Relaxed point defects in LaP7 (P21/c)

Each is one defect in a periodic cell, named by the atoms that it adds and removes. Nearby atoms may have rearranged, and its site needn't be the most stable one. Unless it was free, the lattice is the bulk crystal's, which may come from another functional.

One La vacancy (La7P56, charge -3), relaxed in r2SCAN:
63
Lattice="-6.5839 0 7.9767 -7.5111 0 -7.9753 0 -11.7608 0" pbc="T T T"
P -6.86 -1.201 -6.478
P -6.51 -7.285 -6.119
P -7.083 -3.326 -6
P -7.973 -6.343 -4.724
P -5.432 -9.817 -4.322
P -5.792 -3.675 -4.202
P -4.852 -0.111 -4.066
P -9.718 -11.608 -3.956
P -8.791 -8.031 -3.692
P -9.068 -1.88 -3.593
P -6.56 -5.489 -3.291
P -10.086 -4.722 -2.554
P -3.004 -4.68 -2.569
La -4.349 -7.682 -2.277
La -11.441 -7.711 -2.231
P -9.828 -10.458 -2.11
P -2.746 -10.414 -2.133
P -7.446 -8.449 -1.988
P -10.416 -2.597 -1.995
P -3.356 -2.569 -2.014
P -8.028 -4.56 -1.914
La -6.435 -1.754 -1.748
P -7.769 -10.573 -1.441
P -11.281 -11.307 -0.696
P -4.209 -11.345 -0.737
P -8.79 -7.782 -0.359
P -1.797 -7.76 -0.435
P -9.093 -2.227 -0.238
P -2.064 -2.201 -0.238
P -1.087 -5.771 -0.12
P -8.122 -5.748 -0.076
P -13.005 -6.043 0.074
P -5.948 -6.008 0.079
P -5.003 -9.546 0.23
P -12.151 -9.608 0.344
P -12.319 -4.016 0.385
P -5.274 -3.982 0.405
P -9.887 -0.43 0.727
P -2.787 -0.372 0.732
P -6.338 -1.179 1.434
La -7.674 -9.979 1.726
P -6.044 -7.211 1.9
P -10.711 -9.185 2.004
P -3.647 -9.227 1.995
P -6.647 -3.281 1.998
P -11.363 -1.322 2.094
P -4.264 -1.321 2.062
La -9.714 -4.092 2.266
La -2.643 -4.113 2.256
P -11.049 -7.053 2.536
P -3.99 -7.102 2.555
P -7.522 -6.257 3.254
P -5.081 -9.885 3.571
P -5.312 -3.644 3.767
P -4.384 -0.151 3.913
P -9.27 -11.622 4.045
P -8.278 -8.068 4.174
P -8.556 -1.867 4.389
P -6.09 -5.446 4.702
P -6.988 -8.464 5.977
P -7.538 -4.498 6.076
P -7.237 -10.592 6.305
La -5.961 -1.732 6.308

One La vacancy (La7P56, charge -2, atomic moments summing to 0.5 μB), loosely relaxed in r2SCAN:
63
Lattice="-6.5839 0 7.9767 -7.5111 0 -7.9753 0 -11.7608 0" pbc="T T T"
P -6.845 -1.197 -6.454
P -6.528 -7.301 -6.149
P -7.084 -3.323 -5.994
P -7.985 -6.368 -4.734
P -5.419 -9.81 -4.327
P -5.796 -3.684 -4.205
P -4.823 -0.1 -4.044
P -9.722 -11.611 -3.948
P -8.785 -8.057 -3.698
P -9.061 -1.876 -3.59
P -6.567 -5.502 -3.302
P -10.088 -4.716 -2.558
P -3.018 -4.676 -2.576
La -11.418 -7.671 -2.27
La -4.376 -7.668 -2.282
P -9.842 -10.454 -2.106
P -2.759 -10.393 -2.094
P -7.448 -8.462 -1.982
P -10.415 -2.595 -1.998
P -3.349 -2.565 -2.008
P -8.028 -4.565 -1.926
La -6.43 -1.76 -1.751
P -7.781 -10.583 -1.436
P -4.203 -11.352 -0.715
P -11.284 -11.333 -0.691
P -1.801 -7.746 -0.466
P -8.792 -7.782 -0.363
P -9.097 -2.222 -0.236
P -2.057 -2.205 -0.232
P -1.088 -5.76 -0.113
P -8.124 -5.747 -0.087
P -13.007 -6.037 0.058
P -5.952 -6.005 0.072
P -5.001 -9.544 0.229
P -12.085 -9.537 0.261
P -12.318 -4.016 0.392
P -5.275 -3.981 0.403
P -9.881 -0.427 0.742
P -2.779 -0.383 0.753
P -6.333 -1.18 1.433
La -7.667 -9.987 1.709
P -6.05 -7.216 1.888
P -10.716 -9.194 1.99
P -3.674 -9.24 2.009
P -6.65 -3.283 1.995
P -11.344 -1.324 2.121
P -4.264 -1.335 2.074
La -9.719 -4.093 2.263
La -2.644 -4.122 2.259
P -11.073 -7.072 2.519
P -3.995 -7.11 2.543
P -7.528 -6.261 3.24
P -5.093 -9.908 3.591
P -5.317 -3.65 3.763
P -4.385 -0.17 3.926
P -9.234 -11.611 4.073
P -8.305 -8.066 4.157
P -8.537 -1.864 4.405
P -6.099 -5.453 4.693
P -6.993 -8.41 5.937
P -7.552 -4.514 6.067
La -5.946 -1.777 6.318
P -7.23 -10.521 6.42

One P vacancy (La8P55, charge +1), loosely relaxed in r2SCAN:
63
Lattice="-6.5839 0 7.9767 -7.5111 0 -7.9753 0 -11.7608 0" pbc="T T T"
P -6.738 -1.165 -6.584
La -8.099 -9.982 -6.345
P -6.515 -7.228 -6.093
P -7.101 -3.271 -6.005
P -8.037 -6.314 -4.751
P -5.52 -9.876 -4.428
P -5.806 -3.714 -4.219
P -4.852 -0.137 -4.075
P -9.4 -11.556 -3.872
P -8.99 -8.101 -3.924
P -8.961 -1.912 -3.614
P -6.615 -5.53 -3.287
P -10.101 -4.642 -2.562
P -3.05 -4.699 -2.537
La -4.403 -7.706 -2.267
La -11.525 -7.495 -2.268
P -7.874 -8.717 -2.128
P -2.788 -10.43 -2.044
P -3.368 -2.579 -1.982
P -10.357 -2.526 -1.996
P -8.754 -10.811 -1.87
P -8.051 -4.599 -1.897
La -6.432 -1.859 -1.696
P -10.807 -11.138 -0.809
P -4.238 -11.368 -0.675
P -8.968 -7.848 -0.396
P -1.78 -7.758 -0.395
P -9.042 -2.267 -0.196
P -2.03 -2.207 -0.238
P -8.15 -5.858 -0.123
P -1.09 -5.737 -0.068
P -13.017 -5.995 0.086
P -5.975 -6.04 0.067
P -11.836 -9.529 0.173
P -5.077 -9.575 0.256
P -12.325 -3.972 0.382
P -5.315 -3.994 0.401
P -2.786 -0.406 0.746
P -9.717 -0.436 0.787
P -6.234 -1.133 1.607
La -7.606 -10.003 1.94
P -6.084 -7.222 1.891
P -3.692 -9.168 1.969
P -10.671 -9.138 2.036
P -6.641 -3.26 2.029
P -11.271 -1.324 2.072
La -2.662 -4.088 2.249
P -4.156 -1.286 2.233
La -9.722 -4.114 2.268
P -4.036 -7.05 2.55
P -11.061 -7.036 2.598
P -7.537 -6.28 3.269
P -4.911 -9.835 3.682
P -5.321 -3.664 3.778
P -9.266 -11.618 4.115
P -4.13 -0.042 4.064
P -8.293 -8.084 4.237
P -8.586 -1.882 4.409
P -6.121 -5.452 4.71
P -6.978 -8.455 6.006
P -7.581 -4.528 6.093
La -5.931 -1.773 6.232
P -7.275 -10.576 6.506

One P vacancy (La8P55, charge +3), loosely relaxed in r2SCAN:
63
Lattice="-6.5839 0 7.9767 -7.5111 0 -7.9753 0 -11.7608 0" pbc="T T T"
P -6.727 -1.177 -6.568
La -8.088 -10.029 -6.372
P -6.525 -7.229 -6.078
P -7.09 -3.281 -5.982
P -8.002 -6.232 -4.752
P -5.554 -9.89 -4.371
P -5.774 -3.736 -4.208
P -9.044 -8.04 -4.082
P -4.845 -0.148 -4.036
P -9.448 -11.588 -3.902
P -8.961 -1.926 -3.59
P -6.583 -5.533 -3.256
P -10.097 -4.653 -2.532
P -3.008 -4.696 -2.541
La -11.535 -7.471 -2.257
P -8.324 -8.722 -2.153
La -4.286 -7.661 -2.249
P -2.76 -10.423 -2.056
P -3.341 -2.582 -1.987
P -10.361 -2.533 -1.977
P -8.97 -10.807 -1.886
P -8.037 -4.588 -1.888
La -6.386 -1.883 -1.676
P -10.941 -11.186 -0.752
P -4.217 -11.382 -0.715
P -1.726 -7.764 -0.394
P -9.012 -7.817 -0.306
P -9.041 -2.232 -0.197
P -2.012 -2.209 -0.237
P -8.123 -5.819 -0.104
P -1.067 -5.73 -0.06
P -5.941 -6.078 0.088
P -12.998 -5.989 0.098
P -5.094 -9.592 0.186
P -11.794 -9.452 0.17
P -12.307 -3.972 0.413
P -5.303 -4.024 0.403
P -2.776 -0.404 0.728
P -9.748 -0.423 0.808
P -6.237 -1.147 1.55
P -3.701 -9.218 1.883
P -6.076 -7.249 1.925
La -7.601 -10.053 1.955
P -6.627 -3.267 2.023
P -10.691 -9.177 2.097
P -11.268 -1.336 2.114
La -2.653 -4.044 2.244
P -4.167 -1.276 2.199
La -9.678 -4.096 2.287
P -3.954 -7.094 2.467
P -11.061 -7.062 2.618
P -7.501 -6.27 3.285
P -4.912 -9.815 3.639
P -5.298 -3.637 3.771
P -4.167 -0.036 4.021
P -9.256 -11.619 4.108
P -8.255 -8.08 4.234
P -8.564 -1.877 4.403
P -6.087 -5.424 4.716
P -6.942 -8.452 5.997
P -7.544 -4.52 6.108
La -5.928 -1.762 6.227
P -7.242 -10.574 6.496

One P vacancy (La8P55, charge -1), relaxed in r2SCAN:
63
Lattice="-6.5839 0 7.9767 -7.5111 0 -7.9753 0 -11.7608 0" pbc="T T T"
P -6.779 -1.164 -6.513
La -8.104 -9.982 -6.251
P -6.516 -7.231 -6.098
P -7.119 -3.273 -5.943
P -7.95 -6.281 -4.706
P -5.501 -9.87 -4.389
P -5.788 -3.67 -4.189
P -4.849 -0.137 -4.034
P -9.688 -11.687 -3.904
P -8.745 -8.101 -3.806
P -9.107 -1.968 -3.467
P -6.581 -5.453 -3.216
P -3.024 -4.69 -2.551
La -11.396 -7.747 -2.287
La -4.409 -7.632 -2.27
P -9.821 -10.468 -2.104
P -2.77 -10.42 -2.073
P -8.33 -4.584 -2.146
P -7.463 -8.468 -1.997
P -3.352 -2.574 -2.005
P -10.439 -2.511 -1.802
La -6.485 -1.853 -1.723
P -7.754 -10.584 -1.449
P -11.25 -11.421 -0.725
P -4.228 -11.362 -0.716
P -8.835 -7.762 -0.411
P -1.747 -7.775 -0.409
P -8.265 -5.661 -0.231
P -2.035 -2.223 -0.234
P -1.056 -5.754 -0.097
P -9.083 -2.172 -0.148
P -6.073 -5.958 -0.004
P -12.976 -6.004 0.075
P -12.021 -9.565 0.222
P -5.012 -9.554 0.234
P -12.344 -3.965 0.429
P -5.304 -3.982 0.38
P -2.811 -0.416 0.735
P -9.835 -0.332 0.792
P -6.332 -1.189 1.473
La -7.691 -9.964 1.719
P -6.103 -7.186 1.821
P -10.718 -9.177 1.986
P -3.689 -9.171 1.983
P -6.631 -3.303 2.013
P -11.297 -1.315 2.118
P -4.265 -1.338 2.111
La -9.719 -4.087 2.246
La -2.644 -4.086 2.205
P -4.044 -7.042 2.489
P -11.066 -7.059 2.582
P -7.527 -6.286 3.258
P -5.042 -9.878 3.586
P -5.274 -3.688 3.773
P -4.354 -0.14 3.928
P -9.257 -11.612 4.083
P -8.293 -8.084 4.209
P -8.557 -1.869 4.395
P -6.078 -5.483 4.692
P -6.965 -8.478 5.976
P -7.546 -4.547 6.067
La -5.872 -1.798 6.277
P -7.28 -10.587 6.521

One P vacancy (La8P55, charge -3), loosely relaxed in r2SCAN:
63
Lattice="-6.5839 0 7.9767 -7.5111 0 -7.9753 0 -11.7608 0" pbc="T T T"
P -6.786 -1.195 -6.577
La -8.147 -10.021 -6.212
P -6.585 -7.226 -6.031
P -7.126 -3.289 -5.983
P -8.066 -6.333 -4.647
P -5.518 -9.883 -4.39
P -5.822 -3.685 -4.201
P -4.855 -0.156 -4.116
P -8.839 -8.18 -3.783
P -9.464 -11.536 -3.735
P -9.016 -1.894 -3.668
P -6.596 -5.491 -3.228
P -3.039 -4.695 -2.564
P -10.112 -4.691 -2.519
La -4.443 -7.717 -2.259
La -11.489 -7.707 -2.195
P -2.824 -10.451 -2.096
P -7.467 -8.638 -2.02
P -3.366 -2.57 -2.019
P -10.383 -2.543 -2.048
P -8.058 -4.554 -1.856
La -6.441 -1.719 -1.724
P -7.577 -10.691 -1.458
P -11.326 -11.135 -0.918
P -4.255 -11.386 -0.688
P -8.824 -7.876 -0.434
P -1.793 -7.782 -0.407
P -2.032 -2.21 -0.258
P -9.133 -2.118 -0.261
P -8.165 -5.835 -0.092
P -1.114 -5.755 -0.08
P -13.042 -6.031 0.119
P -5.983 -6.043 0.089
P -4.999 -9.571 0.276
P -12.13 -9.462 0.263
P -12.345 -4.007 0.41
P -5.306 -4.003 0.401
P -9.959 -0.236 0.529
P -2.776 -0.413 0.754
P -6.259 -1.176 1.51
La -7.681 -10.034 1.599
P -6.069 -7.253 1.897
P -10.758 -9.153 1.979
P -3.63 -9.186 2.044
P -6.642 -3.279 2.003
P -11.283 -1.295 1.994
La -9.738 -4.063 2.23
P -4.184 -1.3 2.185
La -2.664 -4.069 2.277
P -11.105 -7.051 2.595
P -4.009 -7.067 2.565
P -7.54 -6.303 3.263
P -4.977 -9.9 3.631
P -5.334 -3.668 3.792
P -9.27 -11.621 4.041
P -4.13 -0.088 4.015
P -8.318 -8.11 4.181
P -8.571 -1.871 4.379
P -6.103 -5.484 4.714
P -7.012 -8.484 5.979
P -7.568 -4.543 6.085
La -5.887 -1.676 6.259
P -7.328 -10.588 6.508

One P vacancy (La8P55, charge +2, atomic moments summing to 0.5 μB), loosely relaxed in r2SCAN:
63
Lattice="-6.5839 0 7.9767 -7.5111 0 -7.9753 0 -11.7608 0" pbc="T T T"
P -6.734 -1.173 -6.57
La -8.096 -10.007 -6.364
P -6.515 -7.23 -6.087
P -7.094 -3.28 -5.995
P -8.017 -6.273 -4.756
P -5.544 -9.881 -4.389
P -5.79 -3.727 -4.211
P -4.852 -0.142 -4.05
P -9.029 -8.071 -4.02
P -9.427 -11.575 -3.891
P -8.96 -1.922 -3.605
P -6.599 -5.536 -3.271
P -10.099 -4.648 -2.552
P -3.023 -4.693 -2.539
La -4.314 -7.668 -2.256
La -11.52 -7.486 -2.274
P -8.141 -8.723 -2.134
P -2.772 -10.42 -2.049
P -3.352 -2.578 -1.983
P -10.358 -2.53 -1.988
P -8.881 -10.816 -1.877
P -8.045 -4.593 -1.896
La -6.409 -1.875 -1.684
P -10.885 -11.168 -0.775
P -4.228 -11.371 -0.697
P -1.746 -7.754 -0.394
P -8.997 -7.824 -0.325
P -9.041 -2.251 -0.197
P -2.014 -2.201 -0.24
P -8.136 -5.827 -0.111
P -1.071 -5.726 -0.065
P -5.959 -6.06 0.077
P -13.002 -5.99 0.093
P -5.088 -9.579 0.216
P -11.815 -9.483 0.176
P -12.311 -3.968 0.395
P -5.309 -4.011 0.402
P -2.782 -0.403 0.734
P -9.739 -0.435 0.8
P -6.233 -1.146 1.571
P -3.701 -9.188 1.924
P -6.088 -7.237 1.905
La -7.599 -10.074 1.956
P -6.634 -3.266 2.027
P -10.68 -9.162 2.077
P -11.274 -1.333 2.101
La -2.658 -4.067 2.244
P -4.159 -1.287 2.21
La -9.704 -4.113 2.273
P -4.007 -7.07 2.515
P -11.057 -7.051 2.612
P -7.517 -6.271 3.279
P -4.91 -9.825 3.661
P -5.305 -3.649 3.773
P -4.149 -0.043 4.034
P -9.265 -11.621 4.119
P -8.265 -8.085 4.232
P -8.574 -1.88 4.403
P -6.099 -5.436 4.714
P -6.954 -8.448 6.002
P -7.556 -4.516 6.1
La -5.922 -1.75 6.219
P -7.256 -10.569 6.499

One P vacancy (La8P55, charge -2, atomic moments summing to 0.5 μB), loosely relaxed in r2SCAN:
63
Lattice="-6.5839 0 7.9767 -7.5111 0 -7.9753 0 -11.7608 0" pbc="T T T"
P -6.797 -1.182 -6.559
La -8.123 -10.005 -6.224
P -6.568 -7.224 -6.054
P -7.126 -3.28 -5.974
P -8.05 -6.331 -4.669
P -5.51 -9.875 -4.403
P -5.815 -3.684 -4.21
P -4.853 -0.147 -4.11
P -8.836 -8.171 -3.791
P -9.479 -11.508 -3.654
P -9.012 -1.858 -3.62
P -6.601 -5.49 -3.248
P -3.044 -4.694 -2.566
P -10.106 -4.69 -2.531
La -4.429 -7.711 -2.27
La -11.497 -7.668 -2.21
P -2.812 -10.448 -2.095
P -7.495 -8.622 -2.039
P -10.382 -2.552 -2.029
P -3.36 -2.571 -2.009
P -8.055 -4.559 -1.866
La -6.431 -1.726 -1.733
P -7.626 -10.702 -1.535
P -11.312 -11.184 -0.919
P -4.237 -11.385 -0.685
P -8.844 -7.869 -0.443
P -1.793 -7.784 -0.407
P -2.029 -2.215 -0.247
P -9.115 -2.142 -0.249
P -8.162 -5.838 -0.099
P -1.116 -5.757 -0.082
P -13.044 -6.019 0.105
P -5.982 -6.042 0.083
P -12.103 -9.5 0.232
P -4.998 -9.571 0.27
P -12.353 -3.994 0.408
P -5.3 -4.007 0.402
P -9.956 -0.273 0.543
P -2.775 -0.414 0.757
P -6.241 -1.169 1.525
La -7.692 -10.039 1.622
P -6.073 -7.248 1.895
P -10.749 -9.159 1.962
P -3.656 -9.192 2.044
P -6.635 -3.277 2.008
P -11.295 -1.296 2.007
La -9.732 -4.072 2.231
P -4.173 -1.295 2.208
La -2.673 -4.079 2.281
P -11.091 -7.055 2.57
P -4.017 -7.07 2.565
P -7.536 -6.305 3.266
P -4.999 -9.899 3.643
P -5.334 -3.668 3.791
P -9.266 -11.621 4.044
P -4.165 -0.087 4.047
P -8.316 -8.114 4.185
P -8.571 -1.874 4.381
P -6.11 -5.48 4.712
P -7.01 -8.482 5.974
P -7.577 -4.543 6.085
La -5.902 -1.689 6.27
P -7.319 -10.588 6.511

One interstitial La atom (La9P56, charge +3), loosely relaxed in r2SCAN:
65
Lattice="-6.5839 0 7.9767 -7.5111 0 -7.9753 0 -11.7608 0" pbc="T T T"
La -7.427 -3.793 -6.41
La -8.073 -9.895 -6.288
P -6.397 -7.129 -6.179
P -6.859 -0.97 -6.199
P -7.936 -6.302 -4.762
P -5.447 -9.864 -4.383
P -7.215 -1.803 -4.162
P -9.75 -11.674 -4.045
P -5.737 -3.596 -3.961
P -9.402 -2.113 -3.952
P -4.704 -0.098 -4.016
P -8.716 -8.098 -3.84
P -6.591 -5.453 -3.234
P -10.062 -4.842 -2.76
P -3.052 -4.709 -2.548
La -11.403 -7.761 -2.359
La -4.346 -7.696 -2.288
P -9.782 -10.559 -2.178
P -2.674 -10.447 -2.101
P -7.436 -8.49 -2.031
P -10.529 -2.826 -1.959
P -8.098 -4.572 -1.91
P -3.283 -2.604 -1.949
P -7.723 -10.619 -1.538
La -6.187 -1.654 -1.519
P -11.304 -11.369 -0.772
P -4.098 -11.393 -0.737
P -8.863 -7.857 -0.47
P -1.7 -7.85 -0.464
P -9.058 -2.23 -0.381
P -0.993 -5.846 -0.239
P -1.967 -2.299 -0.164
P -12.851 -6.029 -0.122
P -8.239 -5.825 -0.117
P -11.872 -4.014 -0.068
P -6.071 -6.076 -0.002
P -4.972 -9.627 0.183
P -12.018 -9.543 0.198
P -5.459 -4.026 0.317
P -9.919 -0.496 0.647
P -2.76 -0.478 0.768
P -6.419 -1.188 1.518
La -7.675 -10.023 1.651
P -6.122 -7.287 1.809
P -3.686 -9.271 1.949
P -10.692 -9.209 1.963
P -6.759 -3.308 1.952
P -4.321 -1.411 2.035
P -11.308 -1.343 2.146
La -3.164 -4.31 2.163
La -9.724 -4.132 2.214
P -4.07 -7.18 2.47
P -10.957 -7.076 2.511
P -7.566 -6.364 3.202
P -5.072 -9.939 3.529
P -5.478 -3.664 3.749
P -4.4 -0.194 3.843
P -9.133 -11.623 4.054
P -8.293 -8.171 4.163
P -8.553 -1.923 4.382
P -6.124 -5.545 4.622
P -6.919 -8.527 5.904
P -7.554 -4.585 5.985
La -5.974 -1.775 6.127
P -7.203 -10.624 6.524

One interstitial La atom (La9P56, charge +2, atomic moments summing to 0.5 μB), loosely relaxed in r2SCAN:
65
Lattice="-6.5839 0 7.9767 -7.5111 0 -7.9753 0 -11.7608 0" pbc="T T T"
P -6.734 -0.826 -6.789
La -7.339 -3.646 -6.449
La -8.067 -9.903 -6.316
P -6.427 -7.172 -6.12
P -7.922 -6.271 -4.725
P -5.493 -9.897 -4.406
P -7.257 -1.951 -4.1
P -4.808 -0.159 -4.077
P -9.712 -11.685 -4.027
P -5.759 -3.64 -3.906
P -9.434 -2.149 -3.886
P -8.722 -8.09 -3.833
P -6.572 -5.51 -3.166
P -10.029 -4.796 -2.762
P -3.038 -4.728 -2.52
La -11.397 -7.736 -2.346
La -4.363 -7.717 -2.288
P -9.762 -10.547 -2.175
P -2.732 -10.457 -2.146
P -7.441 -8.475 -2.03
P -10.492 -2.77 -1.99
P -3.306 -2.619 -1.958
P -8.076 -4.577 -1.866
P -7.708 -10.606 -1.518
La -6.201 -1.671 -1.491
P -11.287 -11.369 -0.776
P -4.135 -11.38 -0.743
P -8.859 -7.856 -0.452
P -1.702 -7.829 -0.45
P -9.048 -2.223 -0.379
P -0.993 -5.818 -0.174
P -1.99 -2.281 -0.184
P -12.864 -6.088 -0.06
P -8.239 -5.828 -0.077
P -6.071 -6.076 0.03
P -11.808 -4.163 -0.043
P -4.982 -9.614 0.199
P -11.997 -9.515 0.158
P -5.443 -4.031 0.351
P -9.885 -0.477 0.652
P -2.777 -0.463 0.748
P -6.42 -1.19 1.548
La -7.691 -10.025 1.665
P -6.119 -7.285 1.843
P -3.682 -9.255 1.957
P -10.714 -9.229 1.96
P -6.746 -3.312 1.985
P -4.315 -1.401 2.041
P -11.4 -1.339 2.026
La -3.118 -4.288 2.173
La -9.71 -4.142 2.225
P -4.063 -7.161 2.488
P -10.97 -7.104 2.531
P -7.559 -6.346 3.23
P -5.057 -9.932 3.539
P -5.445 -3.682 3.765
P -4.37 -0.185 3.849
P -9.223 -11.66 4.012
P -8.302 -8.155 4.171
P -8.58 -1.93 4.377
P -6.112 -5.543 4.657
P -6.936 -8.512 5.907
P -7.538 -4.581 6.029
La -5.944 -1.719 6.121
P -7.254 -10.613 6.467

One interstitial P atom (La8P57, charge +1), loosely relaxed in r2SCAN:
65
Lattice="-6.5839 0 7.9767 -7.5111 0 -7.9753 0 -11.7608 0" pbc="T T T"
P -6.693 -1.259 -6.654
La -8.088 -10.031 -6.267
P -7.011 -3.344 -6.104
P -6.483 -7.31 -6.022
P -8.01 -6.36 -4.727
P -5.511 -9.9 -4.344
P -5.804 -3.718 -4.257
P -4.853 -0.166 -4.026
P -9.659 -11.701 -3.912
P -8.725 -8.187 -3.792
P -9.053 -2.002 -3.492
P -6.652 -5.467 -3.26
P -10.145 -5.241 -2.684
P -2.958 -4.701 -2.488
La -11.392 -7.913 -2.287
La -4.364 -7.666 -2.237
P -9.775 -10.512 -2.093
P -2.781 -10.418 -2.088
P -7.416 -8.51 -1.994
P -3.318 -2.577 -1.996
P -8.203 -4.588 -1.894
P -11.515 -3.902 -1.679
P -10.312 -2.084 -1.7
La -6.368 -1.765 -1.714
P -7.714 -10.623 -1.442
P -11.252 -11.368 -0.685
P -4.215 -11.369 -0.726
P -8.795 -7.856 -0.383
P -1.702 -7.766 -0.388
P -1.993 -2.205 -0.251
P -8.161 -5.813 -0.07
P -0.981 -5.749 -0.069
P -5.979 -6.044 0.033
P -8.955 -2.12 -0.036
P -12.93 -6.223 0.079
P -4.996 -9.56 0.217
P -11.993 -9.566 0.312
P -5.276 -4.022 0.324
P -11.924 -4.357 0.566
P -2.784 -0.414 0.714
P -9.821 -0.293 0.841
P -6.276 -1.199 1.414
La -7.643 -9.984 1.739
P -6.031 -7.234 1.863
P -6.624 -3.316 1.915
P -3.652 -9.214 1.952
P -10.692 -9.194 2.075
P -11.257 -1.351 2.126
P -4.212 -1.379 2.073
La -2.695 -4.171 2.22
La -9.562 -4.165 2.388
P -3.978 -7.104 2.514
P -11.034 -7.081 2.642
P -7.47 -6.313 3.268
P -5.017 -9.919 3.544
P -5.368 -3.605 3.724
P -4.319 -0.162 3.873
P -9.269 -11.611 4.065
P -8.261 -8.098 4.211
P -8.567 -1.862 4.372
P -6.044 -5.46 4.686
P -6.951 -8.479 5.977
P -7.473 -4.537 6.095
La -6.012 -1.622 6.108
P -7.296 -10.573 6.516

One interstitial P atom (La8P57, charge +3), loosely relaxed in r2SCAN:
65
Lattice="-6.5839 0 7.9767 -7.5111 0 -7.9753 0 -11.7608 0" pbc="T T T"
P -6.802 -1.192 -6.605
La -8.244 -10.048 -6.509
P -6.587 -7.238 -6.02
P -7.096 -3.281 -5.958
P -5.867 -10.229 -4.855
P -7.89 -6.155 -4.62
P -5.763 -3.527 -4.158
P -4.988 -0.278 -4.056
P -9.629 -11.596 -3.963
P -8.475 -7.984 -3.599
P -8.977 -1.846 -3.548
P -6.467 -5.334 -3.201
P -6.579 -9.108 -3.083
P -3.052 -4.659 -2.495
P -10.073 -4.593 -2.539
La -11.629 -7.565 -2.299
P -9.732 -10.298 -2.201
P -2.929 -10.371 -2.038
La -4.312 -7.453 -1.982
P -10.388 -2.487 -1.962
P -8.008 -4.415 -1.887
P -3.409 -2.564 -1.917
P -7.591 -10.505 -1.663
La -6.433 -1.783 -1.596
P -8.932 -7.519 -1.24
P -11.122 -11.243 -0.74
P -4.288 -11.313 -0.61
P -7.411 -8.748 -0.361
P -1.77 -7.728 -0.305
P -8.182 -5.729 -0.18
P -9.09 -2.194 -0.174
P -2.051 -2.224 -0.197
P -1.082 -5.708 0.016
P -13.014 -6.011 0.14
P -11.975 -9.467 0.177
P -6.019 -6.008 0.16
P -12.306 -4.002 0.439
P -4.955 -9.516 0.454
P -5.372 -3.969 0.491
P -9.792 -0.35 0.775
P -2.857 -0.447 0.752
P -6.358 -1.15 1.582
P -10.78 -9.173 2.041
P -6.07 -7.215 1.985
P -11.324 -1.352 2.03
P -6.718 -3.257 2.098
La -7.578 -10.104 2.199
P -3.601 -9.144 2.188
P -4.279 -1.327 2.171
La -9.761 -4.101 2.297
La -2.696 -4.074 2.314
P -3.992 -7.024 2.609
P -11.161 -7.145 2.777
P -7.55 -6.244 3.313
P -4.943 -9.861 3.766
P -5.359 -3.63 3.835
P -4.293 -0.141 4.004
P -9.442 -11.605 4.161
P -8.373 -7.99 4.304
P -8.685 -1.845 4.436
P -6.15 -5.415 4.766
P -7.054 -8.419 6.034
P -7.593 -4.511 6.164
La -5.978 -1.762 6.27
P -7.387 -10.553 6.399

One interstitial P atom (La8P57, charge -1), relaxed in r2SCAN:
65
Lattice="-6.5839 0 7.9767 -7.5111 0 -7.9753 0 -11.7608 0" pbc="T T T"
P -6.821 -1.168 -6.448
La -8.072 -10.005 -6.282
P -6.457 -7.221 -6.116
P -7.182 -3.258 -5.853
P -7.957 -6.37 -4.761
P -5.474 -9.858 -4.382
P -5.798 -3.673 -4.147
P -4.83 -0.127 -4.037
P -9.687 -11.673 -3.915
P -8.684 -8.209 -3.855
P -9.073 -1.96 -3.507
P -6.556 -5.505 -3.263
P -9.893 -5.222 -3.041
P -3.001 -4.695 -2.56
La -11.363 -7.763 -2.327
La -4.355 -7.658 -2.269
P -9.812 -10.469 -2.098
P -2.747 -10.422 -2.091
P -7.417 -8.509 -2.025
P -8.105 -4.606 -1.979
P -3.338 -2.579 -2.011
P -11.27 -4.168 -1.8
P -10.375 -2.201 -1.773
La -6.408 -1.775 -1.727
P -7.742 -10.612 -1.453
P -11.274 -11.357 -0.702
P -4.208 -11.361 -0.741
P -8.807 -7.818 -0.444
P -1.718 -7.781 -0.415
P -2.015 -2.212 -0.259
P -8.192 -5.775 -0.113
P -1.057 -5.749 -0.083
P -9.007 -2.114 -0.093
P -6.009 -6.017 0.023
P -12.974 -5.964 0.087
P -4.994 -9.559 0.206
P -11.992 -9.521 0.258
P -5.33 -3.99 0.331
P -12.341 -3.912 0.492
P -2.805 -0.427 0.715
P -9.859 -0.312 0.82
P -6.317 -1.19 1.414
La -7.656 -9.977 1.723
P -6.07 -7.215 1.852
P -6.699 -3.3 1.92
P -10.67 -9.163 2.014
P -3.664 -9.206 1.95
P -4.252 -1.365 2.082
P -11.319 -1.322 2.128
La -2.684 -4.138 2.196
La -9.718 -4.097 2.261
P -4 -7.087 2.47
P -11.001 -7.046 2.552
P -7.517 -6.284 3.241
P -5.019 -9.901 3.555
P -5.365 -3.616 3.721
P -4.345 -0.162 3.897
P -9.239 -11.619 4.067
P -8.262 -8.087 4.196
P -8.561 -1.882 4.372
P -6.056 -5.456 4.664
P -6.935 -8.472 5.97
P -7.526 -4.564 6.07
La -5.919 -1.836 6.245
P -7.259 -10.586 6.499
